Relaxed structures from a DFT study of N on O's site next to S on O's site in SiO2 (P3221)

They can include metastable forms, forms that only their symmetry keeps from distorting, and reference structures, such as a clean host or a free molecule. Many lattices were held, and may come from another functional. Learned potentials proposed many of the starting structures, and made any amorphous part.

A supercell with the defect (1 N, 94 O, 1 S and 48 Si atoms, charge -1), relaxed in r2SCAN:
144
Lattice="-12.2981 4.2602 0 -2.4596 -12.7805 0 7.3788 4.2602 10.8321" pbc="T T T"
Si -6.062 -10.539 0.01
Si -13.441 -6.263 0.001
Si -8.555 -6.272 0.028
Si -3.609 -6.281 0.013
Si -10.986 -2.004 0.004
Si -8.574 2.244 0.087
O -11.986 -6.006 0.647
O -7.081 -6.035 0.636
O -9.514 -1.797 0.633
O -4.578 -1.696 0.592
O -11.943 2.529 0.611
O -7.067 2.453 0.629
O -4.613 -10.253 0.663
O -2.157 -6.034 0.655
O -7.019 -2.481 1.093
O -2.137 -2.46 1.142
O -2.149 -11.013 1.166
O -9.546 -6.765 1.209
O -4.614 -6.786 1.175
O -11.996 -2.457 1.173
O -4.601 1.753 1.186
O -9.516 1.879 1.338
Si -3.603 -10.764 1.819
Si -11.008 -6.49 1.842
Si -6.075 -6.527 1.8
Si -1.144 -6.471 1.85
Si -8.472 -2.298 1.765
Si -3.598 -2.22 1.774
Si -6.067 1.982 1.813
Si -11.04 2.026 1.86
O -6.593 -7.91 2.448
O -8.906 -3.738 2.358
O -4.171 -3.598 2.392
O 0.691 -3.617 2.41
O -1.637 -7.883 2.477
O -11.576 -7.846 2.504
O -6.572 0.601 2.47
O -1.663 0.635 2.469
O -6.015 -5.388 2.944
O -8.399 -1.194 2.945
O -3.522 -9.642 2.977
O -10.919 -5.331 2.962
O -1.125 -5.349 2.991
O -3.548 -1.112 2.951
O 1.259 -1.09 3.006
O -6.022 3.124 2.961
Si -9.922 -4.192 3.543
Si -7.551 -8.507 3.603
Si -2.584 -8.5 3.629
Si -5.085 -4.226 3.567
Si -7.518 -0.029 3.624
Si -2.622 0.027 3.623
Si -10.058 4.273 3.646
Si -0.156 -4.216 3.698
O -10.723 -2.895 4.015
O -3.538 -7.357 4.25
O -8.478 -7.334 4.207
O -6.026 -3.097 4.231
O -1.179 -3 4.152
O -8.458 1.119 4.248
O -3.569 1.194 4.219
O 1.304 1.139 4.318
O -4.15 -4.841 4.727
O -1.682 -9.138 4.81
O -9.074 -4.835 4.768
O -6.582 -0.617 4.808
O -1.739 -0.56 4.84
O -9.097 3.614 4.766
O -4.177 3.672 4.795
N 0.78 -4.667 4.949
Si 1.466 -6.087 5.275
Si -8.543 -6.224 5.384
Si -3.621 -6.212 5.386
Si -6.037 -2.004 5.427
Si -1.172 -1.981 5.393
Si -8.562 2.235 5.41
Si -3.641 2.281 5.413
Si 1.275 2.262 5.476
O -9.318 -1.766 5.932
O -7.083 -5.991 6.029
O -2.18 -5.921 6.034
O -4.551 -1.781 6.013
O 0.288 -1.726 6.039
O -7.1 2.503 6.049
O 2.747 2.407 6.108
O -2.187 2.51 6.075
O -4.633 -6.72 6.544
O -7.058 6.01 6.547
O -2.121 -2.511 6.604
O 2.755 -2.519 6.591
O -4.639 1.752 6.568
S 0.502 -7.347 6.713
O -6.954 -2.521 6.655
O 0.267 1.812 6.657
Si -6.089 -6.507 7.193
Si -8.466 -2.28 7.19
Si -3.592 -2.292 7.215
Si 1.276 -2.279 7.192
Si 3.8 1.947 7.24
Si -6.098 2 7.212
Si -1.291 -6.506 7.25
Si -1.216 1.984 7.259
O -8.999 -3.66 7.846
O -4.136 -3.674 7.848
O -1.73 0.575 7.85
O -4.144 4.878 7.821
O -2.082 -7.775 7.875
O 0.751 -3.618 7.909
O 3.33 0.54 7.87
O -6.612 0.617 7.857
O -6.022 -5.412 8.381
O -1.178 -5.367 8.396
O 3.835 -5.427 8.374
O -3.579 -1.186 8.4
O 1.368 -1.138 8.351
O 3.913 3.035 8.431
O -6.008 3.119 8.376
O -1.22 3.044 8.483
Si 2.356 -8.534 9.01
Si -5.065 -4.285 9.024
Si -0.19 -4.269 9.036
Si -7.54 -0.017 9.019
Si -2.648 -0.033 9.036
Si 2.331 -0.031 9.007
Si -5.053 4.256 9.009
Si -0.325 4.242 9.092
O 1.436 1.17 9.609
O 1.421 -7.434 9.726
O -5.981 -3.136 9.686
O -1.127 -3.146 9.717
O 3.826 -3.138 9.677
O -3.576 1.111 9.688
O -5.976 5.398 9.67
O -1.278 5.269 9.882
O -4.095 3.631 10.148
O 0.795 3.661 10.109
O -4.126 -4.925 10.175
O 0.758 -4.924 10.174
O -6.588 -0.63 10.173
O -1.7 -0.637 10.199
O 3.22 -0.646 10.208
O 5.786 3.661 10.164
Si 1.354 2.296 10.765
Si 6.27 2.276 10.82
